Relaxed surfaces of Li2SiVO5 (P4/nmm)

Miller indices refer to the conventional cell with roughly a = 6.4 Å, c = 4.4 Å. A slab's termination, or an adsorbate's site, needn't be the most stable one. Unless it was free, the lattice is the bulk crystal's, which may come from another functional.

A (101) slab (24 Li, 60 O, 12 Si and 12 V atoms), relaxed in r2SCAN:
108
Lattice="10.0069 0 0 1.9849 9.8081 0 0 0 25.4955" pbc="T T F"
O 5.335 0.079 7.42
O 3.225 2.983 7.354
O 1.324 4.983 7.419
O 9.22 7.887 7.354
Li 4.636 4.22 7.663
Li 10.631 9.125 7.663
V 4.306 1.442 7.992
V 10.302 6.346 7.993
Si 1.885 3.565 8.141
Si 7.881 8.47 8.142
O 0.715 2.507 8.261
O 6.71 7.412 8.261
O 5.569 2.727 8.456
O 1.558 7.631 8.455
O 8.619 0.789 8.977
O 4.61 5.692 8.978
Li 1.149 0.947 9.19
Li 9.133 2.909 9.156
Li 7.141 5.852 9.191
Li 5.122 7.815 9.157
O 3.391 0.96 9.286
O 9.387 5.865 9.287
O 2.41 4.01 9.661
O 8.405 8.913 9.661
O 7.336 3.901 9.916
O 3.326 8.805 9.916
Si 6.042 2.919 10.019
Si 2.031 7.823 10.019
V 7.837 0.262 10.313
V 3.826 5.166 10.313
O 6.399 1.511 10.745
O 2.388 6.415 10.744
Li 3.039 2.412 10.831
O 4.785 3.549 10.839
Li 9.035 7.316 10.831
O 10.782 8.453 10.839
Li 5.01 0.001 10.858
Li 0.998 4.906 10.856
O 9.659 3.402 11.044
O 5.648 8.306 11.045
O 1.277 1.372 11.082
O 7.273 6.276 11.083
V 8.215 4.628 11.524
V 4.204 9.532 11.524
O 8.738 1.041 11.887
Si 10.026 2.041 11.865
O 4.726 5.945 11.887
Si 6.014 6.945 11.866
O 3.657 0.916 12.086
O 9.653 5.82 12.086
O 8.614 9.046 12.649
Li 7.027 1.702 12.732
O 2.619 4.142 12.651
Li 3.016 6.605 12.732
O 7.474 4.017 12.848
Li 4.972 4.117 12.763
O 3.46 8.923 12.848
Li 10.972 9.021 12.762
O 10.427 2.36 13.409
O 6.415 7.264 13.409
Si 4.049 1.246 13.629
O 5.284 2.31 13.608
Si 10.045 6.15 13.629
O 11.281 7.213 13.608
V 1.872 3.533 13.972
V 7.868 8.437 13.972
O 10.45 4.783 14.412
O 6.439 9.687 14.413
O 2.788 1.875 14.451
O 8.784 6.779 14.45
Li 1.047 0.852 14.637
Li 7.043 5.757 14.638
O 7.621 1.776 14.655
Li 9.079 3.263 14.66
O 5.287 4.694 14.75
O 3.61 6.68 14.656
Li 5.069 8.167 14.662
O 11.283 9.598 14.749
V 6.226 3.037 15.181
V 2.215 7.941 15.182
Si 7.99 0.42 15.476
Si 3.978 5.324 15.476
O 2.759 4.25 15.581
O 8.755 9.154 15.58
O 7.641 4.197 15.834
O 3.63 9.1 15.834
O 10.435 2.627 16.205
O 6.424 7.531 16.206
Li 3.373 2.293 16.338
Li 10.893 4.829 16.304
Li 9.369 7.197 16.338
Li 6.882 9.733 16.304
O 5.556 2.373 16.517
O 1.545 7.277 16.517
O 8.273 0.846 17.039
O 4.262 5.75 17.039
O 3.453 0.656 17.234
O 9.449 5.56 17.234
Si 8.181 4.622 17.353
Si 4.17 9.526 17.353
V 9.783 1.829 17.502
V 5.772 6.733 17.503
Li 6.994 2.056 17.831
Li 2.983 6.961 17.832
O 0.907 0.549 18.076
O 8.487 3.194 18.141
O 6.903 5.453 18.076
O 4.476 8.098 18.142

A (111) slab (32 Li, 80 O, 16 Si and 16 V atoms), relaxed in r2SCAN:
144
Lattice="8.9597 0 0 0 12.6383 0 0 0 27.2761" pbc="T T F"
O 0.872 0.085 7.182
O 8.082 6.405 7.181
Li 0.426 4.693 7.318
Li 8.528 11.012 7.318
O 0.987 2.915 7.377
O 7.967 9.234 7.377
Si 0.625 1.509 7.97
Si 8.329 7.828 7.97
O 2.175 5.37 8.113
O 6.78 11.69 8.113
V 6.878 5.743 8.536
V 2.075 12.062 8.536
O 5.542 1.41 8.715
O 8.085 1.515 8.673
O 3.412 7.729 8.715
O 0.869 7.834 8.673
Li 2.247 3.348 8.815
Li 6.708 9.668 8.815
Li 6.77 2.965 8.999
Li 2.184 9.284 9
V 6.714 0.306 9.145
O 5.384 4.749 9.116
V 2.239 6.625 9.145
O 3.57 11.068 9.116
O 8.102 4.503 9.172
O 0.853 10.822 9.173
O 1.69 1.149 9.252
O 7.265 7.468 9.252
Li 4.587 1.554 10.449
O 3.58 3.323 10.39
Si 4.452 4.706 10.447
Li 4.367 7.873 10.45
O 5.374 9.642 10.391
Si 4.503 11.025 10.447
Si 0.02 4.709 10.545
Si 8.935 11.028 10.545
Li 0.11 1.477 10.566
O 0.957 3.393 10.563
O 3.459 5.993 10.558
O 0.886 6.079 10.562
Li 8.844 7.796 10.566
O 7.997 9.712 10.563
O 5.496 12.312 10.558
O 8.069 12.398 10.562
O 6.698 2.242 11.149
O 2.257 8.562 11.149
V 2.297 2.84 11.8
O 5.366 4.728 11.808
O 7.989 4.76 11.837
V 6.657 9.159 11.8
O 3.589 11.047 11.808
O 0.965 11.079 11.837
Li 2.204 6.289 12.062
Li 6.75 12.61 12.062
O 3.599 1.441 12.228
O 5.355 7.76 12.228
V 6.691 3.386 12.317
Li 6.692 6.23 12.25
V 2.263 9.705 12.317
Li 2.262 12.55 12.251
O 0.987 1.492 12.366
O 7.967 7.811 12.367
O 2.36 3.961 12.996
O 6.595 10.28 12.997
O 5.419 0.178 13.615
O 8.058 0.184 13.612
Si 4.475 1.502 13.61
Li 4.346 4.626 13.568
O 0.896 6.503 13.612
O 3.536 6.497 13.615
Si 4.48 7.821 13.61
Li 4.608 10.946 13.568
Si 0 1.543 13.666
O 5.376 2.861 13.664
O 8.016 2.868 13.661
Li 8.826 4.738 13.709
Si 8.954 7.862 13.667
O 0.939 9.187 13.661
O 3.578 9.18 13.664
Li 0.128 11.057 13.708
O 6.839 5.404 14.28
O 2.115 11.723 14.28
O 3.487 1.553 14.91
O 5.467 7.872 14.91
O 0.876 1.604 15.048
Li 2.212 3.134 15.026
V 2.211 5.979 14.959
O 8.079 7.923 15.048
Li 6.742 9.453 15.026
V 6.743 12.298 14.959
Li 6.684 3.075 15.214
Li 2.271 9.393 15.215
O 3.509 4.605 15.439
O 5.445 10.924 15.439
V 2.177 0.205 15.476
O 0.886 4.637 15.468
V 6.777 6.524 15.477
O 8.068 10.956 15.468
O 6.737 0.802 16.127
O 2.218 7.122 16.127
Li 4.364 1.568 16.71
O 5.365 3.285 16.714
O 7.938 3.371 16.718
Si 4.499 4.656 16.731
O 5.437 5.971 16.714
Li 4.59 7.887 16.71
O 3.589 9.604 16.714
O 1.016 9.691 16.718
Si 4.455 10.975 16.731
O 3.517 12.29 16.713
Li 8.847 1.491 16.826
Si 8.931 4.658 16.829
Li 0.107 7.81 16.827
Si 0.023 10.977 16.829
O 8.06 6.042 16.886
O 0.894 12.361 16.886
O 2.785 1.897 18.024
O 6.17 8.216 18.024
V 6.719 2.739 18.131
O 3.622 4.862 18.104
V 2.235 9.058 18.131
O 5.333 11.181 18.103
O 0.905 4.616 18.16
O 8.049 10.935 18.16
Li 6.664 0.08 18.277
Li 2.29 6.399 18.277
Li 6.726 6.017 18.461
Li 2.228 12.335 18.461
O 5.349 1.531 18.603
O 7.892 1.636 18.561
O 3.605 7.85 18.603
O 1.062 7.955 18.561
V 2.399 3.622 18.741
V 6.555 9.941 18.74
O 6.655 3.994 19.163
O 2.3 10.313 19.163
Si 3.849 1.537 19.306
Si 5.105 7.856 19.306
O 3.487 0.13 19.899
O 5.467 6.449 19.899
Li 4.906 4.672 19.958
Li 4.048 10.991 19.958
O 3.602 2.96 20.095
O 5.352 9.279 20.094

A (001) slab (24 Li, 60 O, 12 Si and 12 V atoms), relaxed in r2SCAN:
108
Lattice="8.9597 0 0 0 8.9597 0 0 0 27.9303" pbc="T T F"
Li 0.11 0.225 7.743
Li 4.37 4.705 7.743
Li 6.957 2.347 7.811
Li 6.482 6.827 7.813
O 8.797 2.037 8.269
O 4.642 6.517 8.269
O 3.167 3.598 8.539
O 5.787 3.649 8.458
O 1.313 8.078 8.538
O 7.652 8.128 8.459
O 3.219 0.935 8.606
O 5.877 1.044 8.561
O 1.261 5.414 8.605
O 7.563 5.524 8.562
V 4.437 2.245 9.131
V 0.044 6.725 9.131
Si 6.721 0.038 9.51
Si 2.194 4.471 9.507
Si 6.718 4.518 9.511
Si 2.286 8.951 9.507
V 0.013 2.191 9.905
V 4.466 6.67 9.905
O 7.638 3.532 10.419
O 5.801 8.013 10.419
O 1.333 0.894 10.503
O 7.664 0.883 10.54
O 1.312 3.504 10.488
O 3.146 5.374 10.503
O 5.775 5.363 10.54
O 3.167 7.983 10.488
O 4.484 2.297 10.773
O -0.001 6.777 10.773
Li 2.282 2.212 11.711
Li 4.461 4.38 11.7
Li 2.192 6.692 11.708
Li 0.017 8.86 11.7
Li 6.716 2.223 11.751
Li 0.003 4.417 11.769
Li 6.719 6.703 11.754
Li 4.476 8.897 11.769
O 8.934 2.27 12.696
O 4.509 6.75 12.697
O 3.169 0.901 12.99
O 5.79 0.901 12.998
O 3.161 3.532 12.987
O 5.799 3.53 12.995
O 1.31 5.381 12.991
O 7.648 5.381 12.997
O 1.318 8.012 12.987
O 7.64 8.01 12.995
V 4.476 2.224 13.599
V 0.003 6.704 13.599
Si 2.239 4.458 13.961
Si 6.719 4.458 13.969
Si 2.24 8.938 13.961
Si 6.72 8.938 13.969
V 8.957 2.224 14.331
V 4.484 6.704 14.331
O 1.312 0.901 14.933
O 7.65 0.901 14.939
O 1.32 3.53 14.935
O 7.642 3.532 14.943
O 3.169 5.381 14.932
O 5.791 5.381 14.94
O 3.161 8.01 14.935
O 5.799 8.012 14.944
O 4.451 2.27 15.233
O 0.026 6.75 15.234
Li 2.241 2.223 16.176
Li 6.768 2.212 16.222
Li 4.483 4.417 16.161
Li 8.942 4.38 16.23
Li 2.244 6.703 16.179
Li 6.677 6.692 16.219
Li 4.498 8.86 16.23
Li 8.957 8.897 16.162
O 0.001 2.297 17.157
O 4.475 6.777 17.157
O 3.185 0.883 17.39
O 5.814 0.894 17.427
O 5.792 3.503 17.442
O 1.296 5.363 17.39
O 7.627 5.374 17.427
O 7.648 7.983 17.443
O 3.159 3.533 17.512
O 1.322 8.012 17.511
V 4.494 2.191 18.026
V 8.947 6.67 18.026
Si 2.242 0.038 18.42
Si 2.238 4.518 18.42
Si 6.674 4.471 18.423
Si 6.766 8.951 18.423
V 8.916 2.245 18.799
V 4.523 6.725 18.799
O 7.699 0.935 19.325
O 5.74 5.415 19.324
O 1.397 1.044 19.369
O 7.647 3.598 19.392
O 3.083 5.524 19.37
O 5.792 8.078 19.391
O 1.307 3.648 19.471
O 3.172 8.129 19.472
O 4.317 2.037 19.661
O 0.163 6.517 19.662
Li 2.478 2.347 20.118
Li 2.002 6.827 20.119
Li 4.59 0.225 20.188
Li 8.85 4.705 20.188

A (100) slab (16 Li, 40 O, 8 Si and 8 V atoms), relaxed in r2SCAN:
72
Lattice="4.4568 0 0 0 12.6709 0 0 0 27.2309" pbc="T T F"
Li 2.455 4.053 7.236
Li 2.454 10.385 7.236
O 0.813 4.631 7.356
O 0.813 10.966 7.356
Si 0.036 4.662 8.721
Si 0.036 10.998 8.721
O 3.461 3.346 8.759
O 3.523 6.048 8.79
O 3.461 9.681 8.758
O 3.523 12.384 8.79
V 4.067 1.459 9.02
V 4.067 7.794 9.021
O 1.233 1.589 9.101
O 1.233 7.924 9.1
O 0.934 4.685 10.1
O 0.934 11.02 10.1
Li 2.135 3.085 10.324
Li 2.112 6.296 10.34
Li 2.134 9.42 10.323
Li 2.112 12.631 10.34
O 3.451 1.582 10.777
O 3.451 7.917 10.777
O 0.964 0.231 11.998
O 0.975 2.85 12.027
V 0.361 4.703 11.982
O 3.188 4.723 12.012
O 0.964 6.567 11.998
O 0.975 9.185 12.027
V 0.361 11.039 11.982
O 3.188 11.059 12.012
Si 0.008 1.545 12.067
Si 0.008 7.881 12.067
O 3.493 1.542 13.367
O 3.493 7.877 13.367
Li 2.218 3.116 13.621
Li 2.232 6.285 13.601
Li 2.218 9.452 13.621
Li 2.233 12.62 13.601
O 0.958 4.709 13.855
O 0.958 11.044 13.854
V 4.09 1.535 15.239
O 1.263 1.556 15.21
O 3.487 3.399 15.225
Si 4.443 4.713 15.155
O 3.476 6.017 15.194
O 1.263 7.891 15.21
V 4.09 7.871 15.239
O 3.487 9.734 15.225
Si 4.443 11.048 15.155
O 3.476 12.353 15.194
O 1 4.751 16.444
O 1 11.086 16.444
Li 2.339 3.127 16.881
Li 2.317 6.254 16.898
Li 2.339 9.463 16.881
Li 2.316 12.589 16.898
O 3.518 1.517 17.121
O 3.518 7.852 17.121
O 3.218 4.758 18.122
O 3.218 11.094 18.122
V 0.384 4.627 18.201
V 0.384 10.962 18.201
O 0.929 2.881 18.431
O 0.929 9.217 18.431
O 0.99 0.178 18.464
Si 4.415 1.495 18.501
O 0.99 6.513 18.464
Si 4.415 7.83 18.501
O 3.638 1.465 19.865
O 3.638 7.8 19.866
Li 1.997 0.885 19.986
Li 1.997 7.218 19.986

A (102) slab (40 Li, 100 O, 20 Si and 20 V atoms, net moment 2 μB), relaxed in r2SCAN with the first 80 atoms held:
180
Lattice="12.6709 0 0 0 13.4318 0 0 0 27.1728" pbc="T T F"
O 1.584 11.984 11.444
O 7.919 11.984 11.444
Li 0 2.218 11.484
Li 3.168 2.218 11.484
Li 6.335 2.218 11.484
Li 9.503 2.218 11.484
O 4.752 5.884 11.524
O 11.087 5.884 11.524
Si 4.752 7.44 12.01
Si 11.087 7.44 12.01
O 0.277 4.128 12.142
O 2.891 4.128 12.142
O 6.612 4.128 12.142
O 9.226 4.128 12.142
O 4.752 10.847 12.149
O 11.087 10.847 12.149
O 1.584 9.519 12.312
O 7.919 9.519 12.312
V 1.584 7.564 12.361
V 7.919 7.564 12.361
Li 0 12.662 12.535
Li 3.168 12.662 12.535
Li 6.335 12.662 12.535
Li 9.503 12.662 12.535
V 4.752 4.328 12.709
V 11.087 4.328 12.709
O 4.752 2.373 12.759
O 11.087 2.373 12.759
O 1.584 1.045 12.921
O 7.919 1.045 12.921
O 3.445 7.763 12.929
O 6.059 7.763 12.929
O 9.78 7.763 12.929
O 12.394 7.763 12.929
Si 1.584 4.452 13.061
Si 7.919 4.452 13.061
O 1.584 6.008 13.546
O 7.919 6.008 13.546
Li 0 9.673 13.586
Li 3.168 9.673 13.586
Li 6.335 9.673 13.586
Li 9.503 9.673 13.586
O 4.752 13.339 13.626
O 11.087 13.339 13.626
Si 4.752 1.463 14.112
Si 11.087 1.463 14.112
O 0.277 11.584 14.244
O 2.891 11.584 14.244
O 6.612 11.584 14.244
O 9.226 11.584 14.244
O 4.752 4.871 14.252
O 11.087 4.871 14.252
O 1.584 3.542 14.414
O 7.919 3.542 14.414
V 1.584 1.587 14.464
V 7.919 1.587 14.464
Li 0 6.685 14.637
Li 3.168 6.685 14.637
Li 6.335 6.685 14.637
Li 9.503 6.685 14.637
V 4.752 11.783 14.811
V 11.087 11.783 14.811
O 4.752 9.828 14.861
O 11.087 9.828 14.861
O 3.445 1.787 15.031
O 6.059 1.787 15.031
O 9.78 1.787 15.031
O 12.394 1.787 15.031
O 1.584 8.5 15.023
O 7.919 8.5 15.023
Si 1.584 11.907 15.163
Si 7.919 11.907 15.163
O 1.584 0.031 15.649
O 7.919 0.031 15.649
Li 0 3.697 15.689
Li 3.168 3.697 15.689
Li 6.335 3.697 15.689
Li 9.503 3.697 15.689
O 4.752 7.362 15.729
O 11.087 7.362 15.729
Li 0.115 0.805 7.77
Li 3.04 0.763 7.832
Li 6.593 0.9 7.776
O 6.624 2.744 7.93
O 2.861 2.61 7.98
O 0.161 2.702 8.008
O 9.34 2.942 7.956
O 4.813 0.788 8.481
O 11.123 0.83 8.586
V 10.986 2.683 8.625
V 4.739 2.803 8.569
O 1.55 13.268 8.62
Li 6.562 11.44 8.743
O 7.669 13.015 8.712
Si 7.925 3.168 8.837
Si 1.545 3.074 8.868
O 1.601 4.579 9.361
O 7.882 4.646 9.417
O 4.888 11.834 9.44
O 11.095 11.82 9.478
Li 0.259 8.208 9.834
Li 6.474 8.182 9.869
Li 9.41 8.207 9.859
Si 11.075 13.343 9.949
Si 4.781 13.381 9.901
O 6.686 10.053 9.989
O 7.969 2.075 10.101
O 11.079 3.4 10.123
O 4.751 3.582 10.095
O 0.307 10.034 10.069
O 9.257 10.027 10.073
O 2.944 10.121 10.087
V 1.558 0.133 10.245
V 7.912 0.145 10.245
O 1.546 2.069 10.213
Li 6.278 4.897 10.414
Li 3.163 4.978 10.386
Li 9.428 4.978 10.455
Li 0.268 5.167 10.517
O 11.118 8.282 10.601
V 4.722 10.285 10.606
V 11.131 10.328 10.593
O 7.957 7.224 10.742
O 4.836 8.336 10.661
O 3.447 0.299 10.758
O 9.757 0.311 10.822
O 6.06 0.363 10.836
O 1.395 7.015 10.834
O 12.382 0.3 10.85
Si 1.62 10.431 10.947
Si 7.964 10.431 10.96
Si 4.793 8.922 16.216
Si 11.124 8.94 16.217
O 2.903 5.619 16.337
O 9.224 5.604 16.319
O 4.603 12.334 16.349
O 11.087 12.455 16.278
O 6.606 5.61 16.438
O 0.27 5.659 16.352
O 1.693 11.014 16.518
O 7.904 10.969 16.473
Li 12.381 0.533 16.635
Li 3.384 0.658 16.594
V 1.552 9.076 16.564
V 7.961 9.113 16.551
Li 6.144 0.633 16.668
Li 9.74 0.566 16.66
V 11.079 5.822 16.928
V 4.736 5.832 16.967
O 7.966 2.642 17.105
O 1.613 2.841 17.054
O 11.158 3.884 17.097
O 9.806 9.195 17.14
O 12.446 9.219 17.087
O 4.696 3.898 17.159
Si 1.587 6.008 17.214
O 6.092 9.159 17.156
O 3.512 9.273 17.193
Si 7.958 5.937 17.281
Li 3.383 11.153 17.316
O 4.719 1.277 17.729
O 11.088 1.285 17.751
O 1.674 7.515 17.755
O 7.981 7.475 17.838
Si 4.705 2.737 18.334
Si 11.117 2.75 18.315
O 4.746 6.64 18.406
O 10.829 6.356 18.47
Li 3.29 7.908 18.495
Li 6.26 7.854 18.453
Li 9.747 7.952 18.468
V 7.838 3.182 18.641
V 1.594 3.322 18.601
O 1.604 5.062 18.575
O 8.066 5.036 18.651
O 3.239 2.915 19.206
O 12.618 2.941 19.169
O 6.112 2.993 19.216
O 9.797 3.143 19.242
Li 9.817 4.992 19.412

A (110) slab (32 Li, 80 O, 16 Si and 16 V atoms), relaxed in r2SCAN:
144
Lattice="8.9135 0 0 0 8.9597 0 0 0 32.4793" pbc="T T F"
O 4.609 2.152 6.359
O 1.841 2.512 6.867
V 3.479 2.272 7.473
Li 6.941 4.33 7.536
Li 2.057 4.551 7.458
V 0.195 1.833 7.598
O 0.877 0.133 8.106
O 8.532 3.614 8.161
O 3.65 3.802 8.363
O 5.829 5.232 8.546
O 5.39 8.076 8.523
O 1.258 5.55 8.723
O 3.573 1.104 8.781
O 7.853 1.257 8.895
Li 6.623 6.869 9.038
Si 0.291 4.493 9.417
Si 4.714 4.558 9.43
Si 8.878 0.106 9.473
Li 2.452 6.694 9.492
Si 4.559 8.907 9.526
Li 6.681 2.157 9.898
Li 2.327 1.93 10.018
O 8.129 7.783 10.086
O 1.114 3.39 10.346
O 3.724 5.469 10.348
O 5.389 3.434 10.409
O 8.102 5.166 10.42
O 3.468 8.082 10.46
O 0.917 0.771 10.629
O 5.459 0.848 10.576
V 8.595 6.625 11.613
Li 6.818 4.331 11.719
Li 2.288 4.493 11.696
O 1.311 6.624 11.748
V 4.145 6.758 11.743
V 0.377 2.245 11.785
O 3.165 2.169 11.799
V 4.808 2.19 11.801
O 7.65 2.325 11.775
O 5.774 6.851 11.832
Li 2.188 8.867 11.849
Li 6.561 8.814 11.852
O 8.019 8.062 12.898
O 1.008 3.616 13.003
O 3.528 5.394 13.009
O 7.943 5.416 13.029
O 5.429 0.914 13.133
O 5.445 3.533 13.051
O 3.475 8.021 13.096
O 0.976 1.008 13.154
Li 2.214 6.686 13.938
Li 6.671 6.705 13.881
Si 8.9 8.948 13.949
Li 6.683 2.218 13.996
Li 2.227 2.266 14.011
Si 0.007 4.49 13.951
Si 4.478 4.474 13.965
Si 4.44 8.942 14.032
O 3.467 0.922 14.934
O 7.894 0.857 14.898
O 7.97 3.519 14.854
O 3.493 3.568 14.902
O 0.97 5.407 14.89
O 5.458 5.391 14.887
O 0.959 8.017 14.872
O 5.425 8.011 14.935
Li 2.167 0.076 16.211
O 1.247 2.16 16.203
V 4.096 2.244 16.225
V 8.527 2.195 16.193
O 5.73 2.259 16.194
Li 6.683 4.421 16.192
Li 2.297 4.556 16.214
O 3.217 6.64 16.223
V 0.368 6.724 16.2
V 4.851 6.675 16.232
O 7.648 6.738 16.231
Li 6.695 8.901 16.233
O 3.494 0.927 17.535
O 7.92 0.911 17.538
O 7.953 3.532 17.49
O 5.484 5.337 17.527
O 0.997 5.402 17.492
O 0.971 8.048 17.524
O 3.505 3.537 17.553
O 5.408 7.999 17.571
Si 0.025 4.462 18.394
Li 2.237 6.746 18.414
Li 6.695 6.697 18.429
Si 4.457 0.01 18.475
Li 2.25 2.206 18.487
Li 6.707 2.225 18.544
Si 4.478 4.468 18.476
Si 8.9 8.954 18.46
O 0.99 3.541 19.33
O 7.949 5.394 19.292
O 3.489 5.488 19.271
O 0.936 0.915 19.416
O 5.435 0.936 19.396
O 7.933 8.013 19.374
O 3.456 8.096 19.422
O 5.359 3.582 19.527
O 7.604 2.371 20.593
Li 6.817 4.334 20.573
Li 2.276 4.387 20.576
O 1.299 6.649 20.626
V 4.087 6.725 20.641
V 8.57 6.67 20.624
Li 2.176 0.013 20.729
O 3.153 2.144 20.677
V 0.319 2.278 20.682
O 5.727 6.804 20.65
Li 6.56 8.81 20.706
V 4.783 2.145 20.812
O 3.547 5.251 21.796
O 7.919 5.327 21.849
O 5.276 0.686 22.005
O 0.996 3.602 21.965
O 7.989 7.914 22.016
O 0.741 0.989 22.077
O 3.35 7.869 22.079
O 5.249 3.304 22.339
Li 2.137 6.41 22.407
Li 6.697 6.637 22.527
Li 2.013 2.214 22.933
Si 8.819 4.427 22.899
Si 4.173 0.013 23.008
Si 8.664 0.078 22.995
Si 4.5 4.586 22.952
Li 6.755 2.389 23.387
O 5.525 5.737 23.53
O 0.891 5.584 23.644
O 3.207 1.07 23.702
O 7.548 0.752 23.88
O 7.988 3.596 23.902
O 0.814 8.282 24.062
O 3.587 4.612 24.319
O 4.846 8.094 24.264
V 4.269 6.313 24.827
Li 6.437 8.81 24.889
Li 2.407 0.071 24.968
V 0.985 6.752 24.952
O 2.623 6.992 25.558
O 8.769 6.632 26.067

A (211) slab (40 Li, 100 O, 20 Si and 20 V atoms), relaxed in r2SCAN with the first 60 atoms held:
180
Lattice="10.0069 0 0 4.0522 14.9526 0 0 0 26.5151" pbc="T T F"
O 5.644 4.573 11.151
O 7.67 12.049 11.151
O 6.761 1.668 11.285
O 8.787 9.144 11.285
O 1.633 1.868 11.435
O 3.659 9.344 11.435
Si 2.026 3.45 11.464
Si 4.052 10.926 11.464
V 7.877 7.455 11.664
V 9.903 14.931 11.664
Li 3.019 0.51 12.062
Li 9.035 4.248 12.062
Li 5.045 7.987 12.062
Li 11.061 11.725 12.062
V 10.194 1.042 12.46
V 12.22 8.518 12.46
Si 6.037 5.047 12.66
O 6.431 6.629 12.689
Si 8.063 12.523 12.66
O 8.457 14.105 12.689
O 11.31 6.829 12.839
O 13.336 14.306 12.839
O 2.42 3.924 12.974
O 4.446 11.4 12.974
O 7.299 4.124 13.124
O 9.325 11.601 13.124
O 4.594 2.002 13.178
O 6.62 9.478 13.178
Li 7.03 2.108 13.258
O 9.465 2.214 13.337
Li 3.039 5.846 13.258
Li 9.056 9.584 13.258
O 11.491 9.69 13.337
Li 5.065 13.322 13.258
O 6.761 0.091 13.392
O 8.787 7.567 13.392
O 1.633 0.291 13.542
O 3.659 7.768 13.542
O 4.776 4.862 13.676
O 6.802 12.339 13.676
O 9.655 5.063 13.826
O 11.681 12.539 13.826
Si 10.048 6.644 13.855
Si 12.074 14.121 13.855
V 3.866 3.174 14.055
V 5.892 10.65 14.055
Li 1.034 3.705 14.453
Li 7.05 7.443 14.453
Li 3.06 11.181 14.453
Li 9.076 14.919 14.453
V 8.209 4.236 14.851
V 10.235 11.713 14.851
Si 2.026 0.766 15.051
O 2.42 2.347 15.08
Si 4.052 8.242 15.051
O 4.446 9.824 15.08
O 7.299 2.548 15.23
O 9.325 10.024 15.23
O 10.442 7.119 15.365
O 12.468 14.595 15.365
Li 9.415 1.654 7.646
Li 11.441 9.13 7.646
O 0.297 0.159 7.887
O 2.324 7.636 7.888
O 5.353 0.358 8.121
V 6.032 2.043 8.123
O 3.141 4.96 8.112
O 7.379 7.834 8.121
V 8.059 9.519 8.122
O 5.167 12.437 8.112
O 8.498 4.835 8.343
O 10.525 12.311 8.343
Li 2.602 3.095 8.38
Li 4.628 10.571 8.38
O 2.894 1.302 8.545
O 10.52 3.046 8.485
Li 8.991 6.739 8.508
O 4.92 8.778 8.545
O 12.546 10.522 8.485
Li 11.017 14.215 8.507
Si 2.3 6.27 8.645
Si 4.326 13.746 8.644
O 7.74 1.59 8.729
O 9.766 9.067 8.729
O 5.429 3.513 8.767
O 7.456 10.989 8.767
O 10.729 5.866 8.938
O 12.755 13.342 8.938
Si 3.97 0.286 9.062
O 5.602 6.169 9.066
Si 5.996 7.763 9.062
O 7.628 13.646 9.066
V 9.773 4.295 9.264
V 11.799 11.772 9.264
Li 1.211 1.1 9.424
Li 3.237 8.577 9.424
V 4.355 4.964 9.59
V 6.381 12.441 9.59
Li 7.01 4.709 9.68
Li 9.036 12.185 9.68
O 3.087 6.345 10.135
O 5.113 13.822 10.135
Si 8.061 1.88 10.332
Si 10.087 9.356 10.332
O 8.47 3.446 10.434
O 3.287 3.612 10.446
O 10.496 10.922 10.434
O 5.313 11.089 10.446
O 4.422 0.695 10.593
O 6.448 8.171 10.593
O 9.269 0.904 10.758
O 8.633 6.301 10.788
O 11.295 8.38 10.758
O 10.659 13.777 10.788
Li 4.99 2.66 10.981
O 10.763 4.368 11.015
Li 11.044 6.335 10.963
Li 7.017 10.137 10.981
O 12.789 11.845 11.015
Li 13.07 13.812 10.963
Li 9.08 1.603 15.527
O 2.643 5.322 15.543
Li 11.106 9.08 15.527
O 4.669 12.799 15.543
Li 5.059 5.308 15.554
O 5.288 7.284 15.554
Li 7.085 12.784 15.554
O 7.314 14.761 15.554
O 4.8 3.376 15.737
O 7.439 5.388 15.722
O 6.826 10.853 15.737
O 9.465 12.864 15.722
O 0.737 0.615 16.04
O 9.647 3.5 15.972
O 2.763 8.091 16.04
O 11.673 10.976 15.972
O 5.555 0.837 16.174
Si 5.99 2.416 16.206
O 7.581 8.313 16.174
Si 8.016 9.892 16.206
V 1.866 6.426 16.436
V 3.892 13.902 16.436
Li 9.144 6.994 16.994
Li 11.17 14.47 16.994
V 6.309 7.42 17.259
V 8.336 14.896 17.259
Si 10.122 3.9 17.502
O 10.526 5.489 17.507
Si 12.149 11.376 17.502
O 12.552 12.966 17.507
O 5.311 5.703 17.606
O 7.337 13.18 17.606
O 6.367 2.815 17.748
O 8.394 10.291 17.748
Li 1.259 1.096 17.816
Li 3.285 8.572 17.816
Li 7.096 4.822 17.909
Li 9.122 12.299 17.909
O 8.499 0.64 18.116
O 3.414 1.002 18.145
O 1.192 2.907 18.107
O 10.526 8.116 18.116
O 5.44 8.478 18.145
O 3.218 10.383 18.107
O 2.867 6.575 18.242
O 7.512 6.76 18.195
O 4.893 14.051 18.242
O 9.538 14.236 18.195
Si 3.99 5.461 18.442
Si 6.016 12.937 18.443
V 7.935 2.211 18.497
O 8.761 3.845 18.469
V 9.961 9.687 18.497
O 10.787 11.322 18.469
Li 2.921 2.818 18.703
Li 4.948 10.294 18.703
Li 11.056 6.537 18.977
Li 13.082 14.014 18.977
O 3.794 4.268 19.383
O 5.82 11.744 19.383
